Relaxed structures from a DFT study of interstitial H at the (114)[1-10] symmetric tilt grain boundary in C11b MoSi2

They can include metastable forms and reference structures, such as a clean host or a free molecule. Learned potentials proposed many of the starting structures, and made any amorphous part.

A periodic cell (HMo48Si96), relaxed in r2SCAN with the first 24 atoms held:
145
Lattice="6.792 -5.9819 0 6.792 5.9819 0 0 0 24.0344" pbc="T T T"
Si 7.597 -3.349 0.242
Si 5.333 2.633 0.242
Si 9.861 2.633 0.242
Mo 2.32 -0.952 0.492
Mo 6.848 -0.952 0.492
Mo 11.376 -0.952 0.492
Si 2.655 1.518 0.981
Si 7.183 1.518 0.981
Si 11.711 1.518 0.981
Si 4.716 -1.73 1.651
Si 9.244 -1.73 1.651
Si 6.98 4.252 1.651
Si 2.054 0.121 22.04
Si 6.582 0.121 22.04
Si 11.11 0.121 22.04
Si 6.552 -2.538 22.349
Si 4.288 3.444 22.349
Si 8.816 3.444 22.349
Mo 6.556 -5.119 22.925
Mo 4.292 0.863 22.925
Mo 8.82 0.863 22.925
Si 4.53 -1.563 23.307
Si 9.058 -1.563 23.307
Si 6.794 4.419 23.307
Mo 7.047 -5.202 2.061
Mo 4.783 0.78 2.061
Mo 9.312 0.78 2.061
Si 6.972 -2.636 2.556
Si 4.708 3.347 2.556
Si 9.236 3.347 2.555
Si 2.491 -0.05 3.006
Si 7.019 -0.051 3.005
Si 11.547 -0.051 3.006
Mo 4.743 -3.477 3.51
Mo 9.271 -3.477 3.51
Mo 7.007 2.505 3.51
Si 4.75 -0.903 4.048
Si 9.278 -0.903 4.048
Si 7.014 5.08 4.048
Si 7.008 -4.333 4.487
Si 4.745 1.65 4.487
Si 9.273 1.649 4.486
Mo 2.491 -1.772 4.988
Mo 7.02 -1.772 4.99
Mo 11.547 -1.772 4.991
Si 2.489 0.785 5.502
Si 7.016 0.785 5.499
Si 11.544 0.785 5.504
Si 4.754 -2.625 5.97
Si 9.282 -2.626 5.97
Si 7.018 3.358 5.969
Mo 0.229 -0.057 6.467
Mo 4.758 -0.057 6.465
Mo 9.284 -0.058 6.468
Si 7.021 -3.471 7.001
Si 4.757 2.515 7.001
Si 9.286 2.514 6.994
Si 2.494 -0.897 7.463
Si 7.021 -0.904 7.46
Si 11.549 -0.899 7.47
Mo 2.492 1.643 7.961
Mo 7.018 1.64 7.956
Mo 11.55 1.642 7.962
Si 9.283 -1.752 8.461
Si 4.759 -1.748 8.46
Si 7.021 4.234 8.462
Si 7.032 -5.202 8.906
Si 4.759 0.784 8.905
Si 9.291 0.789 8.9
Mo 7.013 -2.632 9.415
Mo 4.747 3.352 9.416
Mo 9.278 3.354 9.392
Si 2.508 -0.12 10.027
Si 7.015 -0.118 9.977
Si 11.562 -0.12 10.022
Si 9.323 -3.451 10.325
Si 4.777 -3.434 10.337
Si 7.061 2.531 10.322
Mo 4.802 -0.87 10.889
Mo 9.317 -0.851 10.901
Mo 7.066 5.102 10.894
Si 6.779 -4.45 11.282
Si 4.537 1.552 11.299
Si 9.124 1.624 11.269
Si 8.215 -2.65 12.213
Si 5.996 3.346 12.244
Si 3.793 -2.598 12.297
H 8.194 -0.316 12.325
Mo 6.778 0.937 12.493
Mo 2.194 0.96 12.519
Mo 11.268 0.967 12.517
Si 6.346 -1.567 13.046
Si 1.876 -1.529 12.995
Si 10.932 -1.518 13.014
Si 6.604 -4.272 13.68
Si 4.32 1.727 13.676
Si 8.887 1.758 13.668
Mo 4.257 -0.779 14.102
Mo 8.795 -0.783 14.085
Mo 6.532 5.194 14.079
Si 4.347 -3.352 14.591
Si 8.869 -3.343 14.569
Si 6.609 2.631 14.571
Si 11.097 0.047 15.034
Si 2.029 0.051 15.031
Si 6.561 0.054 15.031
Mo 6.576 -2.502 15.534
Mo 4.311 3.481 15.527
Mo 8.839 3.478 15.532
Si 6.573 -5.081 16.074
Si 4.305 0.904 16.075
Si 8.834 0.903 16.073
Si 8.842 -1.658 16.529
Si 4.312 -1.648 16.519
Si 6.578 4.331 16.51
Mo 2.039 1.773 17.014
Mo 6.569 1.771 17.009
Mo 11.098 1.77 17.014
Si 2.045 -0.786 17.529
Si 6.574 -0.785 17.529
Si 11.103 -0.786 17.528
Si 6.573 -3.362 18.002
Si 4.31 2.623 17.997
Si 8.838 2.623 17.996
Mo 4.308 0.058 18.492
Mo 8.836 0.058 18.491
Mo 13.364 0.057 18.49
Si 4.31 -2.514 19.025
Si 8.839 -2.515 19.027
Si 6.575 3.468 19.023
Si 2.047 0.9 19.492
Si 6.575 0.9 19.492
Si 11.103 0.898 19.494
Mo 2.052 -1.642 19.982
Mo 6.58 -1.641 19.983
Mo 11.108 -1.642 19.982
Si 6.58 -4.236 20.493
Si 4.316 1.747 20.493
Si 8.844 1.747 20.492
Si 4.311 -0.784 20.931
Si 8.839 -0.784 20.931
Si 6.575 5.198 20.931
Mo 4.327 -3.35 21.43
Mo 8.855 -3.35 21.43
Mo 6.591 2.632 21.429

A periodic cell (HMo48Si96), relaxed in r2SCAN with the first 24 atoms held:
145
Lattice="6.792 -5.9819 0 6.792 5.9819 0 0 0 24.0344" pbc="T T T"
Si 7.597 -3.349 0.242
Si 5.333 2.633 0.242
Si 9.861 2.633 0.242
Mo 2.32 -0.952 0.492
Mo 6.848 -0.952 0.492
Mo 11.376 -0.952 0.492
Si 2.655 1.518 0.981
Si 7.183 1.518 0.981
Si 11.711 1.518 0.981
Si 4.716 -1.73 1.651
Si 9.244 -1.73 1.651
Si 6.98 4.252 1.651
Si 2.054 0.121 22.04
Si 6.582 0.121 22.04
Si 11.11 0.121 22.04
Si 6.552 -2.538 22.349
Si 4.288 3.444 22.349
Si 8.816 3.444 22.349
Mo 6.556 -5.119 22.925
Mo 4.292 0.863 22.925
Mo 8.82 0.863 22.925
Si 4.53 -1.563 23.307
Si 9.058 -1.563 23.307
Si 6.794 4.419 23.307
Mo 7.042 -5.203 2.062
Mo 4.777 0.779 2.063
Mo 9.305 0.779 2.063
Si 6.967 -2.637 2.555
Si 4.703 3.345 2.555
Si 9.231 3.345 2.556
Si 2.485 -0.052 3.006
Si 7.012 -0.052 3.006
Si 11.54 -0.053 3.004
Mo 4.736 -3.479 3.51
Mo 9.263 -3.478 3.512
Mo 7 2.503 3.511
Si 4.74 -0.904 4.049
Si 9.268 -0.905 4.048
Si 7.004 5.077 4.048
Si 6.999 -4.336 4.484
Si 4.735 1.647 4.487
Si 9.263 1.647 4.487
Mo 2.481 -1.774 4.992
Mo 7.007 -1.773 4.992
Mo 11.536 -1.775 4.99
Si 2.475 0.783 5.503
Si 7.004 0.784 5.503
Si 11.532 0.779 5.497
Si 4.74 -2.627 5.967
Si 9.269 -2.627 5.97
Si 7.005 3.355 5.969
Mo 0.216 -0.061 6.467
Mo 4.742 -0.059 6.471
Mo 9.27 -0.062 6.468
Si 7 -3.48 6.986
Si 4.742 2.51 6.998
Si 9.27 2.51 6.998
Si 2.476 -0.902 7.467
Si 7.004 -0.9 7.463
Si 11.533 -0.906 7.463
Mo 2.469 1.64 7.966
Mo 7.006 1.642 7.962
Mo 11.533 1.635 7.95
Si 4.736 -1.755 8.46
Si 9.27 -1.758 8.463
Si 7.001 4.229 8.466
Si 7.011 -5.204 8.903
Si 4.746 0.783 8.906
Si 9.277 0.779 8.903
Mo 6.985 -2.629 9.42
Mo 4.728 3.342 9.4
Mo 9.264 3.348 9.409
Si 2.468 -0.122 10.019
Si 7.035 -0.078 10.007
Si 11.541 -0.141 10.019
Si 4.721 -3.519 10.31
Si 9.298 -3.445 10.347
Si 7.034 2.547 10.339
Mo 4.807 -0.875 10.905
Mo 9.297 -0.877 10.892
Mo 7.037 5.111 10.898
H 6.175 -2.06 11.041
Si 6.821 -4.429 11.286
Si 4.542 1.563 11.29
Si 9.054 1.555 11.295
Si 3.723 -2.627 12.254
Si 8.309 -2.629 12.312
Si 6.011 3.357 12.283
Mo 2.229 0.948 12.507
Mo 6.739 0.956 12.511
Mo 11.284 0.963 12.493
Si 1.875 -1.521 13.013
Si 10.934 -1.513 12.996
Si 6.431 -1.515 13.053
Si 6.611 -4.238 13.667
Si 4.348 1.728 13.673
Si 8.871 1.721 13.678
Mo 4.288 -0.779 14.084
Mo 8.818 -0.777 14.099
Mo 6.548 5.208 14.081
Si 8.895 -3.351 14.591
Si 4.359 -3.342 14.573
Si 6.622 2.64 14.583
Si 2.05 0.052 15.03
Si 6.58 0.059 15.04
Si 11.108 0.053 15.03
Mo 6.591 -2.501 15.539
Mo 4.328 3.48 15.535
Mo 8.854 3.482 15.529
Si 6.586 -5.075 16.07
Si 4.323 0.904 16.074
Si 8.853 0.906 16.075
Si 4.328 -1.647 16.51
Si 8.857 -1.647 16.518
Si 6.592 4.336 16.512
Mo 2.055 1.773 17.014
Mo 6.583 1.775 17.015
Mo 11.11 1.775 17.012
Si 2.058 -0.784 17.526
Si 6.585 -0.783 17.53
Si 11.115 -0.783 17.527
Si 6.585 -3.357 17.998
Si 4.321 2.627 17.996
Si 8.85 2.626 17.996
Mo 4.318 0.059 18.491
Mo 8.847 0.06 18.492
Mo 13.375 0.06 18.489
Si 4.319 -2.512 19.023
Si 8.847 -2.513 19.025
Si 6.583 3.47 19.024
Si 2.055 0.9 19.493
Si 6.583 0.902 19.492
Si 11.111 0.901 19.491
Mo 2.058 -1.64 19.982
Mo 6.586 -1.64 19.984
Mo 11.114 -1.64 19.983
Si 6.585 -4.234 20.492
Si 4.321 1.748 20.492
Si 8.849 1.748 20.492
Si 4.316 -0.783 20.93
Si 8.844 -0.783 20.931
Si 6.579 5.199 20.93
Mo 4.33 -3.349 21.429
Mo 8.858 -3.349 21.43
Mo 6.594 2.633 21.429

A periodic cell (HMo48Si96), relaxed in r2SCAN with the first 24 atoms held:
145
Lattice="6.792 -5.9819 0 6.792 5.9819 0 0 0 24.0344" pbc="T T T"
Si 7.597 -3.349 0.242
Si 5.333 2.633 0.242
Si 9.861 2.633 0.242
Mo 2.32 -0.952 0.492
Mo 6.848 -0.952 0.492
Mo 11.376 -0.952 0.492
Si 2.655 1.518 0.981
Si 7.183 1.518 0.981
Si 11.711 1.518 0.981
Si 4.716 -1.73 1.651
Si 9.244 -1.73 1.651
Si 6.98 4.252 1.651
Si 2.054 0.121 22.04
Si 6.582 0.121 22.04
Si 11.11 0.121 22.04
Si 6.552 -2.538 22.349
Si 4.288 3.444 22.349
Si 8.816 3.444 22.349
Mo 6.556 -5.119 22.925
Mo 4.292 0.863 22.925
Mo 8.82 0.863 22.925
Si 4.53 -1.563 23.307
Si 9.058 -1.563 23.307
Si 6.794 4.419 23.307
Mo 7.048 -5.201 2.061
Mo 4.785 0.78 2.061
Mo 9.312 0.78 2.061
Si 6.973 -2.635 2.555
Si 4.709 3.347 2.555
Si 9.236 3.346 2.553
Si 2.492 -0.051 3.004
Si 7.021 -0.051 3.004
Si 11.548 -0.051 3.005
Mo 4.745 -3.477 3.509
Mo 9.272 -3.477 3.51
Mo 7.009 2.505 3.509
Si 4.753 -0.903 4.046
Si 9.28 -0.903 4.048
Si 7.015 5.08 4.047
Si 7.01 -4.333 4.485
Si 4.747 1.649 4.485
Si 9.275 1.648 4.484
Mo 2.493 -1.773 4.986
Mo 7.022 -1.772 4.99
Mo 11.549 -1.772 4.991
Si 2.491 0.787 5.499
Si 7.02 0.783 5.499
Si 11.546 0.784 5.502
Si 4.757 -2.626 5.967
Si 9.284 -2.623 5.969
Si 7.019 3.355 5.966
Mo 0.232 -0.056 6.466
Mo 4.761 -0.057 6.462
Mo 9.288 -0.059 6.467
Si 7.023 -3.47 6.997
Si 4.76 2.514 6.998
Si 9.289 2.507 6.992
Si 2.495 -0.912 7.436
Si 7.026 -0.902 7.466
Si 11.55 -0.9 7.469
Mo 2.497 1.641 7.96
Mo 7.025 1.641 7.955
Mo 11.548 1.641 7.959
Si 4.764 -1.75 8.456
Si 9.286 -1.749 8.468
Si 7.017 4.227 8.452
Si 7.023 -5.195 8.906
Si 4.793 0.788 8.9
Si 9.294 0.781 8.908
Mo 7.013 -2.635 9.407
Mo 4.751 3.352 9.412
Mo 9.275 3.352 9.395
Si 2.545 -0.122 9.905
Si 7.038 -0.118 10.023
Si 11.551 -0.115 10.029
Si 4.782 -3.444 10.332
Si 9.317 -3.439 10.336
Si 7.059 2.529 10.329
Mo 4.805 -0.875 10.878
Mo 9.322 -0.869 10.903
Mo 7.083 5.107 10.872
Si 6.781 -4.429 11.294
Si 4.534 1.547 11.286
Si 9.071 1.567 11.291
H 1.979 -0.651 11.6
Si 8.242 -2.623 12.247
Si 5.99 3.358 12.235
Si 3.746 -2.608 12.254
Mo 2.179 0.958 12.539
Mo 6.741 0.956 12.507
Mo 11.248 0.968 12.523
Si 6.386 -1.517 13.013
Si 10.923 -1.52 13.014
Si 1.878 -1.594 13.145
Si 6.592 -4.254 13.675
Si 4.324 1.728 13.671
Si 8.865 1.72 13.676
Mo 4.254 -0.78 14.094
Mo 8.79 -0.783 14.085
Mo 6.536 5.197 14.081
Si 4.341 -3.346 14.579
Si 8.864 -3.339 14.579
Si 6.597 2.631 14.576
Si 6.562 0.053 15.029
Si 11.078 0.052 15.031
Si 2.03 0.057 15.051
Mo 6.569 -2.501 15.533
Mo 4.31 3.481 15.529
Mo 8.835 3.473 15.553
Si 6.566 -5.076 16.074
Si 4.307 0.905 16.074
Si 8.831 0.901 16.075
Si 4.31 -1.648 16.518
Si 8.838 -1.649 16.513
Si 6.573 4.333 16.514
Mo 2.038 1.773 17.015
Mo 6.567 1.772 17.015
Mo 11.096 1.771 17.016
Si 2.043 -0.786 17.536
Si 6.572 -0.784 17.528
Si 11.1 -0.785 17.528
Si 6.572 -3.357 17.998
Si 4.309 2.624 17.997
Si 8.836 2.618 18.01
Mo 4.306 0.059 18.493
Mo 8.835 0.057 18.492
Mo 13.362 0.058 18.491
Si 4.31 -2.513 19.026
Si 8.837 -2.513 19.025
Si 6.573 3.469 19.025
Si 2.046 0.901 19.494
Si 6.574 0.9 19.493
Si 11.102 0.9 19.493
Mo 2.051 -1.641 19.986
Mo 6.578 -1.641 19.983
Mo 11.106 -1.642 19.983
Si 6.579 -4.235 20.493
Si 4.315 1.747 20.493
Si 8.843 1.746 20.495
Si 4.311 -0.783 20.932
Si 8.838 -0.784 20.931
Si 6.574 5.199 20.931
Mo 4.326 -3.35 21.431
Mo 8.854 -3.35 21.43
Mo 6.59 2.632 21.431

A periodic cell (HMo48Si96), relaxed in r2SCAN with the first 24 atoms held:
145
Lattice="6.792 -5.9819 0 6.792 5.9819 0 0 0 24.0344" pbc="T T T"
Si 7.597 -3.349 0.242
Si 5.333 2.633 0.242
Si 9.861 2.633 0.242
Mo 2.32 -0.952 0.492
Mo 6.848 -0.952 0.492
Mo 11.376 -0.952 0.492
Si 2.655 1.518 0.981
Si 7.183 1.518 0.981
Si 11.711 1.518 0.981
Si 4.716 -1.73 1.651
Si 9.244 -1.73 1.651
Si 6.98 4.252 1.651
Si 2.054 0.121 22.04
Si 6.582 0.121 22.04
Si 11.11 0.121 22.04
Si 6.552 -2.538 22.349
Si 4.288 3.444 22.349
Si 8.816 3.444 22.349
Mo 6.556 -5.119 22.925
Mo 4.292 0.863 22.925
Mo 8.82 0.863 22.925
Si 4.53 -1.563 23.307
Si 9.058 -1.563 23.307
Si 6.794 4.419 23.307
Mo 7.042 -5.203 2.06
Mo 4.778 0.78 2.061
Mo 9.306 0.78 2.06
Si 6.967 -2.635 2.554
Si 4.704 3.346 2.555
Si 9.231 3.347 2.555
Si 2.485 -0.051 3.005
Si 11.541 -0.051 3.005
Si 7.013 -0.05 3.004
Mo 4.736 -3.477 3.509
Mo 9.264 -3.477 3.509
Mo 7 2.506 3.51
Si 4.741 -0.902 4.047
Si 9.269 -0.902 4.046
Si 7.005 5.079 4.048
Si 6.999 -4.335 4.481
Si 4.735 1.65 4.486
Si 9.263 1.65 4.485
Mo 2.481 -1.772 4.989
Mo 7.009 -1.771 4.985
Mo 11.537 -1.772 4.989
Si 2.477 0.784 5.5
Si 7.004 0.787 5.5
Si 11.533 0.785 5.499
Si 4.741 -2.624 5.967
Si 9.27 -2.624 5.965
Si 7.005 3.358 5.969
Mo 0.215 -0.058 6.466
Mo 4.744 -0.057 6.465
Mo 9.272 -0.056 6.464
Si 7.005 -3.478 6.973
Si 4.742 2.515 6.998
Si 9.271 2.514 6.998
Si 2.475 -0.9 7.467
Si 7.009 -0.898 7.456
Si 11.535 -0.9 7.465
Mo 2.47 1.642 7.957
Mo 7.002 1.647 7.959
Mo 11.533 1.64 7.956
Si 9.274 -1.757 8.449
Si 4.73 -1.752 8.456
Si 7.002 4.236 8.469
Si 7.008 -5.194 8.906
Si 4.727 0.787 8.9
Si 9.272 0.78 8.901
Mo 6.987 -2.627 9.383
Mo 9.26 3.348 9.405
Mo 4.727 3.351 9.404
Si 2.484 -0.124 10.023
Si 11.549 -0.115 10.016
Si 6.974 -0.05 9.993
Si 4.774 -3.454 10.331
Si 9.302 -3.459 10.348
Si 7.041 2.561 10.34
H 7.576 -1.61 10.834
Mo 4.779 -0.874 10.887
Mo 9.274 -0.885 10.883
Mo 7.036 5.123 10.908
Si 6.821 -4.392 11.291
Si 4.537 1.556 11.288
Si 9.063 1.558 11.295
Si 3.739 -2.637 12.261
Si 5.991 3.357 12.27
Si 8.364 -2.627 12.388
Mo 11.291 0.947 12.495
Mo 2.218 0.951 12.513
Mo 6.722 0.956 12.517
Si 1.881 -1.527 13.011
Si 6.415 -1.541 13.027
Si 10.936 -1.512 13.014
Si 6.606 -4.259 13.675
Si 4.348 1.721 13.675
Si 8.862 1.713 13.68
Mo 4.284 -0.789 14.082
Mo 8.817 -0.785 14.109
Mo 6.551 5.2 14.087
Si 4.355 -3.352 14.576
Si 8.897 -3.368 14.618
Si 6.62 2.634 14.579
Si 2.051 0.041 15.035
Si 6.572 0.049 15.033
Si 11.11 0.049 15.034
Mo 6.589 -2.509 15.539
Mo 4.328 3.474 15.541
Mo 8.854 3.476 15.532
Si 6.585 -5.083 16.076
Si 4.323 0.898 16.075
Si 8.849 0.901 16.077
Si 4.327 -1.654 16.512
Si 8.854 -1.65 16.524
Si 6.592 4.329 16.515
Mo 2.054 1.767 17.021
Mo 6.581 1.769 17.017
Mo 11.11 1.769 17.014
Si 2.058 -0.789 17.529
Si 6.584 -0.788 17.53
Si 11.114 -0.787 17.531
Si 6.584 -3.361 18
Si 4.322 2.622 18
Si 8.848 2.621 17.997
Mo 4.317 0.055 18.492
Mo 8.845 0.055 18.495
Mo 13.374 0.056 18.493
Si 4.318 -2.516 19.025
Si 8.846 -2.516 19.028
Si 6.582 3.466 19.025
Si 2.055 0.896 19.497
Si 6.582 0.899 19.493
Si 11.111 0.899 19.493
Mo 2.058 -1.643 19.984
Mo 6.585 -1.643 19.984
Mo 11.113 -1.643 19.985
Si 6.584 -4.236 20.493
Si 4.321 1.746 20.493
Si 8.849 1.746 20.493
Si 4.315 -0.785 20.931
Si 8.843 -0.784 20.932
Si 6.579 5.197 20.931
Mo 4.33 -3.35 21.43
Mo 8.858 -3.351 21.431
Mo 6.594 2.631 21.43

A periodic cell (HMo48Si96), relaxed in r2SCAN with the first 24 atoms held:
145
Lattice="6.792 -5.9819 0 6.792 5.9819 0 0 0 24.0344" pbc="T T T"
Si 7.597 -3.349 0.242
Si 5.333 2.633 0.242
Si 9.861 2.633 0.242
Mo 2.32 -0.952 0.492
Mo 6.848 -0.952 0.492
Mo 11.376 -0.952 0.492
Si 2.655 1.518 0.981
Si 7.183 1.518 0.981
Si 11.711 1.518 0.981
Si 4.716 -1.73 1.651
Si 9.244 -1.73 1.651
Si 6.98 4.252 1.651
Si 2.054 0.121 22.04
Si 6.582 0.121 22.04
Si 11.11 0.121 22.04
Si 6.552 -2.538 22.349
Si 4.288 3.444 22.349
Si 8.816 3.444 22.349
Mo 6.556 -5.119 22.925
Mo 4.292 0.863 22.925
Mo 8.82 0.863 22.925
Si 4.53 -1.563 23.307
Si 9.058 -1.563 23.307
Si 6.794 4.419 23.307
Mo 7.048 -5.202 2.061
Mo 4.784 0.781 2.062
Mo 9.312 0.78 2.061
Si 6.973 -2.635 2.555
Si 4.709 3.346 2.556
Si 9.237 3.347 2.556
Si 2.492 -0.05 3.006
Si 7.02 -0.05 3.006
Si 11.548 -0.051 3.005
Mo 4.744 -3.477 3.51
Mo 9.272 -3.477 3.51
Mo 7.008 2.505 3.51
Si 4.751 -0.902 4.048
Si 9.279 -0.902 4.048
Si 7.015 5.079 4.048
Si 7.01 -4.333 4.486
Si 4.746 1.649 4.487
Si 9.274 1.65 4.487
Mo 2.492 -1.771 4.991
Mo 7.021 -1.772 4.989
Mo 11.549 -1.772 4.99
Si 2.489 0.786 5.504
Si 7.019 0.785 5.502
Si 11.546 0.785 5.499
Si 4.755 -2.624 5.969
Si 9.283 -2.624 5.97
Si 7.019 3.356 5.97
Mo 0.23 -0.058 6.468
Mo 4.758 -0.057 6.467
Mo 9.288 -0.057 6.465
Si 7.023 -3.468 6.994
Si 4.758 2.511 7.001
Si 9.287 2.515 7.001
Si 2.494 -0.898 7.47
Si 7.024 -0.896 7.463
Si 11.55 -0.904 7.46
Mo 2.495 1.642 7.962
Mo 7.022 1.643 7.961
Mo 11.547 1.64 7.957
Si 4.758 -1.747 8.463
Si 9.288 -1.747 8.461
Si 7.021 4.23 8.461
Si 7.029 -5.193 8.9
Si 4.769 0.78 8.906
Si 9.289 0.785 8.905
Mo 7.016 -2.628 9.393
Mo 4.751 3.35 9.415
Mo 9.277 3.353 9.416
Si 2.508 -0.119 10.022
Si 7.037 -0.119 10.027
Si 11.545 -0.117 9.977
Si 4.799 -3.45 10.322
Si 9.307 -3.434 10.337
Si 7.061 2.532 10.326
Mo 4.803 -0.879 10.895
Mo 9.332 -0.869 10.89
Mo 7.055 5.131 10.9
Si 6.861 -4.358 11.269
Si 4.518 1.533 11.282
Si 9.068 1.553 11.298
Si 3.733 -2.635 12.243
Si 5.954 3.333 12.213
Si 8.321 -2.598 12.296
H 12.722 -0.316 12.324
Mo 11.307 0.938 12.494
Mo 2.214 0.967 12.517
Mo 6.725 0.96 12.518
Si 10.874 -1.567 13.046
Si 1.877 -1.518 13.015
Si 6.404 -1.529 12.996
Si 6.624 -4.223 13.668
Si 4.342 1.71 13.68
Si 8.85 1.728 13.676
Mo 4.268 -0.787 14.079
Mo 8.785 -0.779 14.102
Mo 6.531 5.199 14.085
Si 4.346 -3.351 14.571
Si 8.875 -3.352 14.591
Si 6.606 2.639 14.569
Si 2.041 0.048 15.034
Si 6.558 0.052 15.031
Si 11.089 0.055 15.031
Mo 6.575 -2.504 15.532
Mo 4.312 3.48 15.533
Mo 8.839 3.481 15.527
Si 6.57 -5.079 16.072
Si 4.31 0.901 16.075
Si 8.833 0.904 16.074
Si 4.314 -1.65 16.51
Si 8.84 -1.648 16.519
Si 6.579 4.325 16.529
Mo 2.043 1.771 17.014
Mo 6.568 1.774 17.014
Mo 11.097 1.772 17.009
Si 2.047 -0.786 17.528
Si 6.574 -0.786 17.529
Si 11.102 -0.785 17.529
Si 6.574 -3.358 17.996
Si 4.309 2.621 18.002
Si 8.838 2.623 17.997
Mo 4.309 0.057 18.49
Mo 8.837 0.058 18.492
Mo 13.364 0.059 18.491
Si 4.311 -2.514 19.023
Si 8.839 -2.514 19.025
Si 6.575 3.467 19.027
Si 2.047 0.899 19.494
Si 6.576 0.9 19.492
Si 11.103 0.9 19.492
Mo 2.052 -1.642 19.982
Mo 6.58 -1.642 19.982
Mo 11.108 -1.641 19.983
Si 6.58 -4.235 20.492
Si 4.316 1.746 20.493
Si 8.844 1.747 20.493
Si 4.312 -0.784 20.931
Si 8.839 -0.784 20.931
Si 6.575 5.198 20.931
Mo 8.854 -3.35 21.43
Mo 4.327 -3.35 21.429
Mo 6.591 2.632 21.43

A periodic cell (HMo48Si96), relaxed in r2SCAN with the first 24 atoms held:
145
Lattice="6.792 -5.9819 0 6.792 5.9819 0 0 0 24.0344" pbc="T T T"
Si 7.597 -3.349 0.242
Si 5.333 2.633 0.242
Si 9.861 2.633 0.242
Mo 2.32 -0.952 0.492
Mo 6.848 -0.952 0.492
Mo 11.376 -0.952 0.492
Si 2.655 1.518 0.981
Si 7.183 1.518 0.981
Si 11.711 1.518 0.981
Si 4.716 -1.73 1.651
Si 9.244 -1.73 1.651
Si 6.98 4.252 1.651
Si 2.054 0.121 22.04
Si 6.582 0.121 22.04
Si 11.11 0.121 22.04
Si 6.552 -2.538 22.349
Si 4.288 3.444 22.349
Si 8.816 3.444 22.349
Mo 6.556 -5.119 22.925
Mo 4.292 0.863 22.925
Mo 8.82 0.863 22.925
Si 4.53 -1.563 23.307
Si 9.058 -1.563 23.307
Si 6.794 4.419 23.307
Mo 7.045 -5.203 2.058
Mo 4.781 0.78 2.058
Mo 9.309 0.78 2.058
Si 6.97 -2.636 2.554
Si 4.706 3.346 2.555
Si 9.234 3.346 2.555
Si 2.488 -0.052 3.005
Si 7.016 -0.051 3.005
Si 11.544 -0.052 3.005
Mo 4.74 -3.478 3.507
Mo 9.268 -3.478 3.507
Mo 7.004 2.504 3.508
Si 4.746 -0.904 4.047
Si 9.274 -0.904 4.046
Si 7.01 5.077 4.047
Si 7.005 -4.335 4.484
Si 4.74 1.648 4.486
Si 9.268 1.648 4.486
Mo 2.486 -1.773 4.987
Mo 7.014 -1.774 4.984
Mo 11.543 -1.773 4.987
Si 2.483 0.783 5.5
Si 7.011 0.784 5.501
Si 11.54 0.783 5.499
Si 4.748 -2.627 5.968
Si 9.277 -2.627 5.967
Si 7.012 3.354 5.971
Mo 0.223 -0.061 6.463
Mo 4.75 -0.059 6.462
Mo 9.28 -0.058 6.46
Si 7.013 -3.472 6.988
Si 4.75 2.51 6.998
Si 9.279 2.511 6.998
Si 2.485 -0.902 7.467
Si 7.015 -0.9 7.462
Si 11.542 -0.903 7.465
Mo 2.484 1.638 7.952
Mo 7.012 1.64 7.957
Mo 11.54 1.637 7.955
Si 9.276 -1.751 8.452
Si 4.745 -1.75 8.459
Si 7.012 4.228 8.467
Si 7.02 -5.204 8.896
Si 4.757 0.781 8.904
Si 9.283 0.781 8.901
Mo 7.003 -2.637 9.373
Mo 4.736 3.348 9.408
Mo 9.269 3.348 9.407
Si 2.496 -0.124 10.017
Si 7.022 -0.128 10.028
Si 11.557 -0.117 10.014
Si 4.794 -3.45 10.325
Si 9.274 -3.442 10.324
Si 7.047 2.53 10.328
Mo 4.781 -0.868 10.887
Mo 9.324 -0.869 10.879
Mo 7.051 5.107 10.903
Si 6.833 -4.44 11.27
Si 4.525 1.558 11.273
Si 9.068 1.558 11.285
H 6.798 -2.577 12.039
Si 3.734 -2.632 12.239
Si 5.975 3.35 12.24
Si 8.501 -2.585 12.356
Mo 2.193 0.974 12.522
Mo 6.722 0.967 12.527
Mo 11.296 0.955 12.501
Si 1.877 -1.53 13.004
Si 10.938 -1.499 13.004
Si 6.445 -1.434 13.11
Si 6.611 -4.321 13.693
Si 4.343 1.737 13.666
Si 8.86 1.722 13.671
Mo 4.269 -0.777 14.086
Mo 8.796 -0.786 14.105
Mo 6.546 5.189 14.091
Si 8.874 -3.365 14.617
Si 4.352 -3.345 14.562
Si 6.614 2.637 14.573
Si 2.042 0.042 15.037
Si 11.108 0.054 15.03
Si 6.564 0.083 15.071
Mo 6.579 -2.504 15.511
Mo 4.316 3.481 15.538
Mo 8.85 3.477 15.531
Si 6.577 -5.086 16.082
Si 4.307 0.908 16.074
Si 8.848 0.911 16.077
Si 4.318 -1.651 16.511
Si 8.846 -1.648 16.523
Si 6.585 4.329 16.516
Mo 2.043 1.771 17.023
Mo 6.574 1.774 17.02
Mo 11.108 1.774 17.01
Si 2.052 -0.788 17.53
Si 6.577 -0.788 17.534
Si 11.107 -0.785 17.531
Si 6.579 -3.363 18.002
Si 4.315 2.625 18
Si 8.843 2.624 17.997
Mo 4.313 0.057 18.49
Mo 8.84 0.058 18.492
Mo 13.369 0.057 18.494
Si 4.314 -2.514 19.024
Si 8.843 -2.514 19.028
Si 6.578 3.469 19.028
Si 2.051 0.898 19.497
Si 6.579 0.901 19.494
Si 11.107 0.901 19.492
Mo 2.055 -1.642 19.983
Mo 6.582 -1.641 19.982
Mo 11.11 -1.641 19.984
Si 6.582 -4.235 20.494
Si 4.318 1.747 20.494
Si 8.846 1.747 20.493
Si 4.313 -0.784 20.932
Si 8.841 -0.783 20.932
Si 6.577 5.198 20.932
Mo 4.328 -3.349 21.429
Mo 8.856 -3.35 21.431
Mo 6.592 2.632 21.43
